Relaxed structures: amorphous Si58H42 at 1.776 g/cm³

A learned potential made each cell by melting and quenching, and DFT then relaxed it at 0 K.

A cell of the glass, at a fixed density (H60Si83), relaxed in r2SCAN+rVV10:
143
Lattice="13.0766 0 0 0 13.0766 0 0 0 13.0766" pbc="T T T"
Si 2.523 7.847 0.032
H 3.489 10.857 0.161
H 1.705 0.514 0.538
H 5.096 9.189 0.799
H 2.119 3.835 0.897
Si 7.475 5.229 0.935
H 7.431 8.31 0.942
H 7.421 3.75 1.197
Si 0.748 4.289 1.288
H 6.59 11.535 1.342
Si 6.385 13.013 1.267
H 4.45 4.602 1.44
Si 10.636 7.497 1.357
H 4.774 6.989 1.51
Si 8.675 8.702 1.657
Si 10.38 1.467 1.818
Si 10.657 3.797 1.828
Si 9.695 10.776 1.817
Si 5.374 5.69 1.868
Si 0.566 10.082 2.141
H 2.286 1.681 2.154
Si 9.408 5.678 2.179
H 4.608 11.134 2.152
H 5.37 0.297 2.307
Si 2.042 8.243 2.306
Si 8.204 0.848 2.432
Si 11.468 9.334 2.603
Si 0.989 6.19 2.731
H 6.185 7.997 2.766
H 5.87 2.909 2.901
Si 1.424 0.917 3.093
Si 12.571 3.444 3.12
H 8.482 8.363 3.108
H 12.677 6.451 3.226
Si 12.208 1.124 3.298
H 5.513 5.61 3.352
Si 3.902 11.185 3.449
Si 1.711 11.748 3.36
H 8.965 5.947 3.575
Si 8.703 11.96 3.574
Si 7.028 2.453 3.711
H 7.84 3.638 4.11
Si 5.945 8.539 4.122
Si 3.544 8.963 4.115
H 4.269 3.351 4.339
H 12.876 4.262 4.326
Si 6.949 10.689 4.501
H 10.754 5.281 4.699
Si 2.098 5.617 4.734
Si 11.508 8.516 4.796
H 3.171 6.644 4.935
Si 5.274 12.207 5.047
H 12.967 8.606 5.127
Si 1.689 1.851 5.275
Si 3.151 3.629 5.281
Si 12.211 12.952 5.342
Si 10.1 12.081 5.487
Si 6.425 1.161 5.577
H 11.508 2.83 5.6
Si 10.852 6.416 5.65
Si 1.131 11.561 5.605
H 7.775 0.555 5.77
H 1.085 5.851 5.803
Si 7.067 7.619 6.06
Si 2.239 9.489 6.131
Si 12.6 1.994 6.201
Si 10.299 9.891 6.179
H 4.714 11.73 6.341
H 8.955 3.278 6.379
Si 7.963 9.775 6.355
H 3.729 3.793 6.649
H 11.923 6.027 6.608
H 9.401 12.82 6.581
Si 2.168 0.18 6.849
H 4.133 8.063 6.814
H 3.305 10.16 6.942
Si 8.916 6.426 6.978
H 4.764 5.776 7.192
H 0.027 7.436 7.297
Si 5.208 7.192 7.35
Si 8.904 4.15 7.593
Si 1.36 7.936 7.704
H 1.098 0.442 7.875
Si 5.959 1.487 7.905
H 12.85 4.39 7.852
H 2.258 6.76 7.884
H 5.43 10.456 8.079
H 7.584 3.875 8.223
Si 4.029 0.226 8.288
Si 12.569 2.975 8.273
Si 8.221 10.84 8.424
H 11.668 13.068 8.371
Si 10.35 9.707 8.471
H 2.356 2.627 8.796
Si 7.563 0.066 9.026
Si 9.291 7.666 9.003
Si 10.425 3.173 9.13
Si 4.756 11.269 9.129
H 3.971 3.59 9.202
Si 5.416 3.338 9.446
H 3.557 0.872 9.546
Si 5.607 7.636 9.577
Si 1.22 2.476 9.738
H 3.658 10.461 9.703
Si 12.071 12.558 9.719
Si 0.967 8.907 9.794
Si 7.506 9.029 9.793
Si 12.136 10.258 9.783
Si 9.094 1.499 10.101
H 12.57 5.099 10.105
H 4.31 8.004 10.218
H 2.098 9.783 10.189
H 2.084 12.428 10.209
Si 6.066 5.482 10.395
Si 0.991 0.3 10.547
Si 6.313 12.064 10.697
H 1.401 3.477 10.831
Si 11.315 4.632 10.756
Si 9.922 6.459 10.931
H 1.02 6.039 11.246
Si 10.499 0.157 11.343
H 4.961 5.407 11.408
Si 5.732 2.529 11.641
H 4.761 9.724 11.554
Si 8.05 2.87 11.714
Si 8.006 5.247 11.713
Si 0.672 7.431 11.654
Si 7.644 10.41 11.691
Si 11.462 9.976 11.978
H 1.421 10.39 12.201
Si 5.335 0.362 12.29
Si 11.429 7.675 12.284
H 3.879 0.091 12.494
Si 9.668 11.32 12.538
H 5.036 3.439 12.596
Si 0.518 0.108 12.817
Si 4.078 9.55 12.85
Si 11.667 1.408 12.932
Si 11.957 3.802 12.914
H 6.906 9.925 12.878
H 8.68 2.393 12.986
H 3.236 6.542 12.973
Si 0.281 10.863 13.037

A cell of the glass, at a fixed density (H60Si83), relaxed in r2SCAN+rVV10:
143
Lattice="13.0766 0 0 0 13.0766 0 0 0 13.0766" pbc="T T T"
Si 0.498 0.532 0.06
Si 7.906 3.983 0.17
Si 12.565 8.035 0.24
Si 6.373 12.832 0.259
Si 7.942 1.572 0.483
H 3.441 5.538 0.547
Si 1.267 6.571 0.616
H 2.41 7.52 0.687
Si 4.627 4.665 0.791
Si 3.699 2.517 0.96
H 12.197 2.4 1.329
Si 5.578 7.882 1.321
H 4.157 8.332 1.448
Si 8.944 9.172 1.417
H 4.333 11.054 1.541
Si 1.645 10.6 1.646
Si 10.607 10.937 1.593
H 10.808 6.49 1.733
H 9.988 3.221 1.828
Si 12.558 9.718 1.829
H 8.416 1.518 1.89
H 1.164 5.861 1.922
Si 5.679 11.5 2.024
H 2.808 0.277 2.122
Si 1.396 12.88 2.107
Si 8.009 5.226 2.235
H 3.709 2.166 2.401
Si 11.259 2.755 2.428
Si 9.583 7.061 2.367
Si 5.765 5.821 2.456
Si 6.826 9.512 2.462
H 2.511 9.847 2.594
H 8.623 12.832 2.613
H 2.069 3.321 3.137
Si 9.802 12.262 3.331
H 6.01 1.127 3.424
H 8.438 4.342 3.365
H 12.408 9.455 3.45
H 12.53 5.586 3.475
H 5.204 5.763 3.834
Si 11.204 0.941 3.912
Si 12.299 4.185 3.918
Si 5.436 12.896 3.853
H 1.894 7.099 4.046
Si 0.456 0.65 4.093
H 4.021 0.075 4.248
Si 1.153 2.927 4.238
H 4.64 8.267 4.241
H 5.85 3.158 4.632
Si 10.334 7.393 4.599
Si 6.034 8.712 4.552
H 8.072 2.226 4.657
H 2.204 9.429 4.679
H 8.417 9.932 4.808
H 6.819 7.502 4.91
Si 12.288 8.717 4.922
Si 1.498 8.165 5.001
H 11.442 4.149 5.126
H 10.724 1.472 5.221
H 10.629 6.095 5.247
Si 8.73 11.342 5.191
H 2.352 11.567 5.325
H 9.317 8.069 5.449
Si 7.002 2.813 5.519
H 1.869 3.158 5.524
H 0.301 5.953 5.662
H 3.798 6.144 5.699
Si 6.62 12.217 5.742
Si 1.547 12.687 5.903
H 7.147 5.975 6.048
H 2.517 0.604 6.44
H 9.27 4.874 6.363
H 1.878 7.81 6.398
Si 5.789 10.126 6.426
Si 7.802 4.742 6.561
H 4.925 4.325 6.834
Si 11.973 10.046 6.807
H 4.748 1.201 6.868
H 11.185 2.883 6.926
Si 6.245 1.103 6.979
H 8.852 2.363 6.984
Si 3.895 5.392 6.978
Si 0.049 5.875 7.135
Si 9.937 11.207 7.141
H 11.981 4.932 7.289
Si 0.469 11.558 7.654
Si 10.106 2.341 7.789
H 1.483 3.267 7.784
Si 1.936 4.671 8.024
H 7.545 4.661 8.018
H 9.162 7.583 8.014
Si 12.308 7.97 8.007
Si 4.116 10.168 7.992
H 1.598 10.772 8.268
Si 10.214 0.077 8.444
H 12.621 2.27 8.603
H 2.043 0.905 8.724
Si 6.507 9.455 8.663
Si 4.237 6.645 8.934
Si 8.509 10.672 8.939
Si 10.248 7.655 9.039
H 5.721 4.171 9.088
Si 4.582 12.126 9.142
Si 6.438 0.542 9.246
H 12.979 4.788 9.378
H 7.44 6.399 9.418
Si 2.997 8.51 9.388
Si 12.264 12.498 9.385
Si 9.707 3.637 9.73
Si 6.314 7.354 9.658
Si 2.952 0.504 9.833
Si 0.681 7.938 9.833
Si 12.696 1.635 9.954
H 8.249 3.53 10.062
Si 8.44 12.727 10.147
Si 2.953 5.059 10.161
Si 5.028 3.981 10.397
Si 10.465 5.775 10.36
H 0.922 2.095 10.478
Si 12.823 5.751 10.515
Si 9.767 9.457 10.495
Si 4.848 1.694 10.562
Si 5.391 10.569 10.623
Si 11.638 10.915 11.043
Si 10.948 2.454 11.279
Si 3.961 8.943 11.506
H 2.39 2.359 11.585
Si 0.275 9.439 11.597
H 9.781 6.05 11.658
Si 7.233 11.273 11.828
Si 2.344 12.685 11.918
Si 9.57 0.759 12.044
Si 1.376 4.97 11.99
Si 6.143 5.095 12.149
Si 6.196 7.582 12.074
Si 8.164 9.111 12.266
H 11.511 3.323 12.356
Si 2.273 10.384 12.419
H 9.213 4.173 12.561
Si 4.384 0.737 12.654
Si 1.642 2.714 12.84
Si 11.276 12.394 12.85
H 11.25 7.486 12.902

A cell of the glass, at a fixed density (H60Si83), relaxed in r2SCAN+rVV10:
143
Lattice="13.0766 0 0 0 13.0766 0 0 0 13.0766" pbc="T T T"
Si 4.931 6.578 0.021
H 12.84 3.704 0.127
H 3.777 5.632 0.088
H 2.131 9.056 0.136
Si 11.4 7.467 0.343
Si 0.197 10.854 0.541
Si 1.89 7.668 0.642
H 3.061 12.335 0.561
H 12.335 0.952 0.742
Si 11.648 12.45 0.667
Si 6.304 3.31 0.827
H 10.034 1.916 0.95
Si 6.261 12.825 1.145
Si 6.678 10.491 1.185
Si 9.294 7.014 1.341
H 1.484 1.391 1.373
Si 4.065 3.056 1.443
H 1.772 5.162 1.575
H 3.026 7.44 1.564
Si 8.705 9.348 1.659
Si 0.142 1.333 1.995
H 7.2 3.5 2.012
Si 13.074 7.698 1.952
H 8.923 12.776 1.979
H 9.804 4.325 2.123
H 12.62 4.379 2.071
Si 5.275 7.337 2.152
H 4.053 1.826 2.3
H 6.67 6.904 2.461
Si 2.704 4.583 2.587
Si 5.15 9.598 2.632
Si 0.465 9.868 2.631
H 3.77 10.153 2.606
Si 10.282 12.717 2.596
H 0.073 0.155 2.901
H 10.632 1.034 2.992
Si 12.43 3.251 3.026
H 0.057 6.66 3.015
H 1.862 9.984 3.121
H 2.522 0.342 3.422
Si 10.075 3.531 3.362
H 11.164 8.684 3.424
Si 6.679 0.4 3.505
H 12.648 10.554 3.606
Si 3.875 6.266 3.67
Si 9.877 9.365 3.733
Si 8.219 2.205 4.038
H 7.882 7.195 4.031
Si 1.462 3.356 4.155
H 2.913 7.243 4.277
Si 2.698 1.374 4.481
Si 10.02 11.509 4.589
Si 6.189 9.71 4.715
H 9.254 8.546 4.797
Si 5.021 1.571 4.92
H 0.039 5.875 4.854
H 1.436 11.661 4.905
Si 7.604 11.662 4.895
Si 6.441 3.52 4.977
H 9.033 6.034 4.982
Si 10.036 4.972 5.198
Si 5.496 5.651 5.211
Si 6.986 7.503 5.17
H 11.898 2.079 5.499
H 1.473 3.987 5.509
H 0.789 8.309 5.569
H 2.057 0.836 5.706
H 5.071 10.036 5.653
Si 12.036 5.958 5.871
H 11.695 7.396 6.069
Si 8.893 1.564 6.215
Si 0.807 11.422 6.234
H 9.577 4.171 6.374
H 7.781 7.53 6.429
Si 11.568 12.134 6.369
H 4.902 5.406 6.566
H 5.358 7.675 6.564
Si 11.182 1.444 6.661
Si 1.053 9.118 6.795
Si 7.545 12.879 6.908
Si 7.186 2.888 7.12
H 3.407 12.691 7.13
Si 5.625 1.123 7.188
H 7.241 9.956 7.432
H 2.412 6.485 7.507
H 9.36 6.657 7.497
H 5.165 11.223 7.527
Si 2.081 12.607 7.809
Si 12.695 5.043 7.928
Si 4.985 8.069 7.945
H 1.087 4.789 8.004
Si 2.672 7.864 8.029
H 1.59 0.916 8.064
Si 5.956 10.142 8.179
Si 11.514 3.031 8.46
Si 12.58 8.972 8.531
Si 11.478 11.07 8.463
Si 9.696 6.429 8.934
H 12.627 11.862 9.033
H 2.905 10.079 9.182
Si 7.929 12.648 9.227
Si 7.51 3.473 9.304
Si 11.934 6.826 9.318
Si 4.93 1.102 9.458
Si 9.677 4.146 9.491
H 0.455 9.447 9.571
H 2.823 3.612 9.724
Si 6.006 6.966 9.727
Si 2.577 11.418 9.749
H 1.133 2.339 9.985
Si 9.8 11.519 9.979
Si 6.531 11.039 10.215
Si 7.063 1.435 10.344
Si 12.764 2.396 10.32
Si 5.825 4.686 10.31
Si 4.052 3.082 10.381
Si 2.501 7.861 10.386
Si 8.252 7.425 10.461
H 1.414 11.299 10.665
Si 4.534 12.229 10.768
H 12.388 1.054 10.877
H 1.733 9.003 10.942
H 11.954 9.625 11.008
Si 8.441 9.794 10.95
Si 4.632 8.01 11.294
Si 12.381 6.303 11.576
H 5.002 9.425 11.582
Si 9.877 3.99 11.813
Si 1.588 6.336 11.828
Si 12.172 4.013 11.907
H 2.132 4.952 11.909
Si 10.141 12.72 12.016
H 1.921 1.967 12.33
Si 8.645 6.014 12.39
Si 3.399 2.152 12.48
Si 6.55 5.089 12.477
Si 11.677 9.579 12.472
Si 9.368 1.82 12.685
Si 7.126 1.409 12.781
H 1.358 11.338 12.837
H 6.378 9.976 12.899
Si 9.546 10.518 12.901
Si 4.208 13.028 12.974

A cell of the glass, at a fixed density (H60Si83), relaxed in r2SCAN+rVV10:
143
Lattice="13.0766 0 0 0 13.0766 0 0 0 13.0766" pbc="T T T"
Si 12.092 9.239 0.041
Si 10.95 1.271 0.29
H 4.343 1.249 0.41
Si 3.92 2.693 0.353
H 9.621 1.901 0.521
H 7.179 6.899 0.482
H 6.925 1.217 0.561
Si 1.647 2.187 0.647
Si 12.513 2.97 0.573
Si 5.742 7.258 0.671
Si 10.181 10.505 1.081
Si 4.183 10.731 1.151
Si 7.457 13.042 1.167
Si 0.415 12.072 1.438
Si 11.255 12.56 1.728
Si 0.372 9.813 1.836
Si 2.048 5.527 1.92
H 10.207 4.349 2.015
H 7.607 5.253 2.02
H 8.377 0.374 2.276
Si 4.968 3.427 2.339
H 8.544 8.175 2.317
Si 2.608 9.436 2.325
H 12.447 6.881 2.439
Si 5.806 11.856 2.368
Si 11.514 3.83 2.521
H 5.718 2.167 2.606
H 1.134 12.581 2.649
Si 1.921 1.852 2.92
Si 13.018 5.572 2.855
Si 9.041 9.467 2.902
Si 6.502 5.063 3.005
Si 5.295 7.114 3.049
Si 2.982 7.26 3.143
H 2.85 0.747 3.295
H 5.188 12.823 3.328
Si 2.96 3.875 3.39
H 0.62 1.668 3.628
H 9.548 6.053 3.623
H 11.259 7.565 3.603
H 2.501 10.225 3.579
Si 7.074 10.455 3.761
Si 12.522 10.373 3.936
Si 11.307 12.373 4.014
H 5.206 1.681 4.231
Si 10.866 8.819 4.277
H 0.627 8.373 4.549
H 9.972 11.899 4.455
Si 11.106 2.97 4.712
Si 5.634 8.871 4.71
H 8.26 1.372 4.98
Si 7.486 4.456 5.048
H 0.504 10.415 4.976
Si 9.294 5.973 5.092
Si 1.649 7.441 5.111
H 3.089 11.074 5.076
Si 0.392 5.503 5.171
H 8.633 12.759 5.283
Si 11.969 0.954 5.529
Si 8.902 2.613 5.475
Si 2.256 4.119 5.628
H 8.917 7.329 5.559
Si 7.549 11.802 5.559
Si 4.951 1.803 5.674
H 10.804 8.479 5.716
H 1.328 12.08 5.827
Si 11.317 4.992 5.919
Si 3.87 10.081 5.862
Si 2.677 1.881 6.225
H 9.294 9.307 6.248
Si 0.963 0.306 6.44
Si 5.77 3.864 6.531
H 11.012 0.753 6.665
H 6.985 6.766 6.735
Si 5.956 13.059 6.655
Si 6.026 7.898 6.813
Si 2.512 8.523 6.985
Si 8.558 10.33 7.013
Si 3.765 4.818 7.305
H 12.543 9.215 7.342
H 11.292 4.779 7.388
H 8.665 5.941 7.389
Si 4.482 11.559 7.575
H 3.011 1.94 7.692
H 11.215 11.928 7.744
H 6.805 0.563 7.765
Si 8.979 2.407 7.936
Si 4.119 7.051 7.905
H 3.207 12.261 7.956
Si 0.639 9.154 8.269
H 0.534 3.024 8.449
Si 7.086 9.292 8.414
Si 9.935 11.509 8.381
Si 7 3.571 8.466
Si 0.713 0.132 8.798
Si 8.332 5.534 8.784
H 12.333 0.41 9.061
Si 8.806 0.353 9.166
H 10.791 8.643 9.235
Si 3.447 3.419 9.256
H 1.503 6.308 9.332
Si 9.974 3.983 9.41
Si 5.75 10.987 9.414
Si 1.374 2.316 9.477
H 11.437 4.241 9.531
Si 0.844 10.999 9.742
Si 0.549 7.364 9.813
Si 7.368 7.423 9.837
Si 5.556 2.466 9.942
H 12.282 6.712 9.861
Si 10.405 9.882 9.972
Si 6.587 0.145 10.129
Si 5.021 7.24 10.102
H 9.917 0.569 10.408
H 3.35 4.448 10.356
H 0.754 2.642 10.799
Si 4.636 9.45 10.765
H 9.201 9.568 10.774
H 7.948 7.682 11.186
Si 2.432 10.027 11.206
Si 12.047 10.863 11.27
Si 8.951 3.758 11.499
H 7.896 4.809 11.498
H 6.744 0.064 11.608
H 0.536 0.187 11.552
H 4.284 12.442 11.601
H 8.3 2.442 11.737
H 7.952 11.07 11.698
Si 10.598 12.756 11.716
Si 5.327 3.728 11.949
H 1.493 5.101 11.924
Si 1.125 8.195 11.958
Si 4.545 5.992 12.082
Si 3.202 11.843 12.452
H 9.871 4.099 12.613
H 12.296 4.079 12.672
Si 2.246 6.144 12.692
Si 1.396 0.115 12.765
Si 8.755 11.728 12.759
H 6.512 3.622 12.855
Si 5.549 9.403 12.921
H 11.379 7.922 13.031
H 6.931 9.947 12.995

A cell of the glass, at a fixed density (H60Si82), relaxed in r2SCAN+rVV10:
142
Lattice="13.0252 0 0 0 13.0252 0 0 0 13.0252" pbc="T T T"
H 0.319 6.818 0.005
Si 12.12 0.511 0.123
H 8.364 1.646 0.226
H 10.646 0.39 0.281
H 2.62 12.856 0.296
Si 1.219 9.842 0.389
Si 5.621 12.898 0.399
H 3.354 2.113 0.596
Si 10.878 8.8 0.635
Si 7.931 0.284 0.654
H 5.609 11.443 0.7
H 12.603 1.692 0.894
Si 3.47 9.52 0.862
Si -0.001 7.932 0.952
Si 3.503 0.724 1.121
Si 3.626 7.195 1.104
H 7.002 3.979 1.246
Si 0.044 11.684 1.201
H 5.031 6.757 1.316
Si 9.341 7.188 1.295
H 7.413 9.869 1.736
H 10.139 6.03 1.776
H 10.716 2.387 2.137
Si 11.347 10.488 2.147
H 2.847 6.827 2.317
H 0.906 12.234 2.278
H 8.466 7.693 2.377
H 10.108 11.553 2.353
H 8.358 4.817 2.726
Si 9.048 12.83 2.668
Si 4.406 10.38 2.771
H 4.187 11.851 2.751
H 1.14 3.779 2.865
H 6.552 1.527 2.991
H 3.543 3.825 2.978
Si 6.729 10.048 3.057
Si 12.896 7.349 3.187
Si 2.659 0.884 3.308
Si 10.112 1.764 3.349
H 11.985 6.145 3.363
H 8.834 2.512 3.563
Si 2.316 3.207 3.583
H 1.194 7.073 3.809
H 6.895 8.79 3.836
H 5.024 7.021 4.134
Si 12.047 9.351 4.071
H 12.641 13.021 4.143
Si 8.638 5.12 4.156
Si 6.452 0.826 4.313
H 8.55 6.603 4.327
Si 7.697 11.849 4.26
H 12.863 2.386 4.419
H 9.114 8.772 4.382
Si 1.028 12.705 4.53
Si 3.166 9.597 4.557
Si 10.822 4.619 4.718
H 5.53 4.495 4.838
Si 0.997 10.354 4.846
Si 4.256 0.286 4.856
Si 11.521 2.463 5.088
Si 4.059 7.508 5.16
H 6.023 11.032 5.231
Si 10.091 9.277 5.392
H 10.561 12.393 5.367
Si 6.884 4.379 5.462
H 12.679 6.811 5.82
Si 9.456 11.501 5.844
Si 2.506 3.685 5.873
Si 4.648 11.085 5.89
H 1.387 6.365 6.007
Si 7.164 2.153 6.089
H 7.641 8.823 6.162
Si 2.779 5.946 6.333
H 8.592 1.878 6.444
Si 11.512 6.03 6.366
Si 3.577 1.716 6.556
H 6.949 5.344 6.595
Si 1.44 0.56 6.672
Si 4.888 8.865 6.825
Si 12.405 1.604 7.124
Si 1.072 9.86 7.132
Si 10.38 7.825 7.209
Si 0.808 3.409 7.493
Si 7.058 8.659 7.536
Si 5.635 1.376 7.687
H 5.195 4.441 7.703
Si 5.431 12.078 7.891
Si 2.954 8.873 8.115
Si 12.141 9 8.193
Si 9.248 11.816 8.188
Si 1.597 11.887 8.189
Si 12.447 5.136 8.276
H 8.902 4.017 8.394
Si 2.799 6.637 8.578
Si 8.573 7.229 8.626
Si 7.223 10.737 8.644
H 8.316 1.826 8.824
H 3.294 4.027 9.02
Si 5.775 4.508 9.076
Si 8.044 4.97 9.161
Si 11.201 10.873 9.153
Si 9.284 0.824 9.322
Si 11.439 1.668 9.284
Si 2.211 3.046 9.371
Si 3.624 12.082 9.362
Si 5.58 2.278 9.809
Si 0.848 6.193 9.761
Si 4.571 6.273 10.033
Si 0.183 11.718 10.008
Si 11.706 3.837 10.051
Si 3.36 9.886 10.176
Si 3.514 1.284 10.261
Si 12.846 8.202 10.264
H 6.73 1.794 10.614
H 8.914 0.467 10.724
Si 8.726 8.181 10.743
Si 7.05 9.788 10.74
H 10.779 10.374 10.723
Si 5.117 8.444 10.831
Si 12.766 0.71 10.942
Si 0.863 4.169 10.911
H 1.01 1.471 11.081
Si 1.204 9.885 11.088
H 3.911 5.707 11.247
Si 10.853 8.841 11.333
Si 8.244 4.621 11.503
H 3.159 1.257 11.695
H 5.483 12.953 11.932
Si 10.497 4.325 11.96
H 7.007 10.649 11.954
H 5.046 8.148 12.282
H 1.132 4.069 12.377
Si 8.06 6.738 12.431
H 11.051 5.615 12.483
H 6.033 2.414 12.715
H 5.35 4.699 12.664
H 4.161 10.126 12.717
H 8.482 12.345 12.679
H 6.648 7.037 12.788
Si 6.517 3.806 12.874
H 10.821 3.269 12.962
H 3.029 6.475 12.976

A cell of the glass, at a fixed density (H60Si83), relaxed in r2SCAN+rVV10:
143
Lattice="13.0766 0 0 0 13.0766 0 0 0 13.0766" pbc="T T T"
Si 2.063 6.055 0.039
Si 8.067 1.883 0.082
H 9.961 12.502 0.194
Si 2.663 12.604 0.236
Si 6.416 0.216 0.342
H 3.533 6.248 0.252
H 4.168 8.61 0.374
Si 8.539 9.991 0.638
H 10.651 7.43 0.788
H 7.865 11.298 0.753
Si 4.283 1.097 0.921
Si 2.814 2.877 1.085
Si 7.158 8.197 1.086
H 1.993 8.845 1.113
H 6.027 4.895 1.48
H 10.732 5.227 1.533
H 9.738 10.051 1.505
Si 4.961 8.696 1.635
H 3.486 4.25 1.809
Si 8.488 3.001 2.13
Si 1.097 6.265 2.146
H 7.778 7.321 2.126
Si 12.046 2.269 2.19
H 12.914 5.488 2.321
Si 2.268 11.346 2.251
Si 10.549 4.055 2.43
Si 1.403 8.611 2.464
H 0.054 9.236 2.548
Si 7.008 12.772 2.632
Si 1.254 2.196 2.721
Si 6.683 4.402 2.734
H 10.488 8.03 2.796
Si 3.014 5.331 3.018
H 10.968 10.397 3.029
Si 5.003 0.818 3.073
Si 4.363 10.402 3.23
Si 4.481 7.086 3.3
H 11.473 12.407 3.332
Si 8.696 1.089 3.493
Si 1.56 0.031 3.642
Si 11.029 0.718 3.652
Si 10.49 9.183 3.738
Si 5.392 2.882 3.899
Si 6.529 10.979 4.092
Si 3.05 8.739 4.161
Si 3.697 12.478 4.293
Si 6.284 6.047 4.412
Si 10.128 4.731 4.633
H 0.091 7.845 4.658
Si 8.38 9.566 4.699
Si 3.546 3.975 4.804
H 10.483 6.169 4.832
H 8.255 1.313 4.904
Si 1.581 2.834 4.942
H 8.66 4.595 4.875
H 0.273 5.77 5.132
Si 12.274 8.886 5.247
H 13.017 10.186 5.198
H 2.485 8.869 5.532
Si 7.582 7.575 5.604
Si 0.993 0.756 5.863
Si 11.705 1.251 5.877
Si 0.3 4.488 5.885
H 10.191 11.7 6
Si 6.097 2.811 6.099
H 4.953 9.029 6.068
Si 5.657 11.992 6.141
Si 11.306 3.546 6.237
Si 5.138 4.919 6.225
H 8.648 6.897 6.403
H 7.521 2.65 6.531
H 1.886 6.871 6.495
Si 9.219 10.712 6.562
H 4.619 11.081 6.714
H 10.851 0.501 6.834
Si 4.981 0.981 7.03
Si 5.851 8.273 6.986
H 0.978 4.709 7.194
Si 12.06 8.405 7.51
Si 2.696 0.611 7.592
Si 7.409 11.63 7.646
H 12.078 6.941 7.774
Si 4.7 6.491 7.908
Si 2.432 7.043 7.864
H 10.209 5.759 8.107
H 11.825 12.096 8.057
H 2.364 8.486 8.226
H 0.192 8.986 8.156
Si 10.68 4.368 8.322
Si 10.214 9.565 8.315
H 6.732 4.177 8.354
H 8.143 5.889 8.618
Si 6.599 9.718 8.624
H 1.91 10.613 8.774
H 9.588 3.575 8.938
H 0.171 3.091 9.009
Si 5.941 1.223 9.185
Si 11.15 11.509 9.25
Si 2.377 11.945 9.264
H 9.908 1.332 9.383
H 12.609 0.602 9.464
Si 2.329 1.966 9.477
Si 1.38 5.799 9.545
H 5.453 10.025 9.536
Si 6.612 3.386 9.602
Si 12.609 4.288 9.649
Si 8.469 8.814 9.685
Si 7.438 12.626 9.766
Si 7.904 6.588 9.904
Si 5.569 6.55 10.104
Si 9.691 0.082 10.178
Si 0.809 0.372 10.206
H 7.947 3.452 10.246
H 12.131 8.878 10.202
H 12.235 11.213 10.227
Si 2.802 4.082 10.272
Si 4.152 1.12 10.629
H 5.012 7.768 10.767
Si 5.015 4.48 10.909
H 2.49 8.386 10.977
H 9.944 4.476 11.2
Si 3.774 11.991 11.237
Si 1.469 7.339 11.298
H 10.485 10.456 11.411
Si 12.513 8.379 11.547
Si 9.203 5.689 11.642
Si 6.115 11.739 11.573
Si 9.436 9.435 11.704
H 4.472 1.99 11.811
Si 12.578 3.715 11.957
H 6.461 10.354 12.025
H 7.658 2.869 12.131
Si 9.96 0.67 12.441
Si 1.793 3.888 12.356
H 5.211 4.245 12.372
Si 10.551 7.464 12.377
H 12.676 9.564 12.444
Si 0.506 0.057 12.485
H 11.951 4.832 12.724
H 12.863 11.835 12.695
H 8.374 5.284 12.814
H 7.08 7.385 12.905
Si 11.984 1.694 12.995
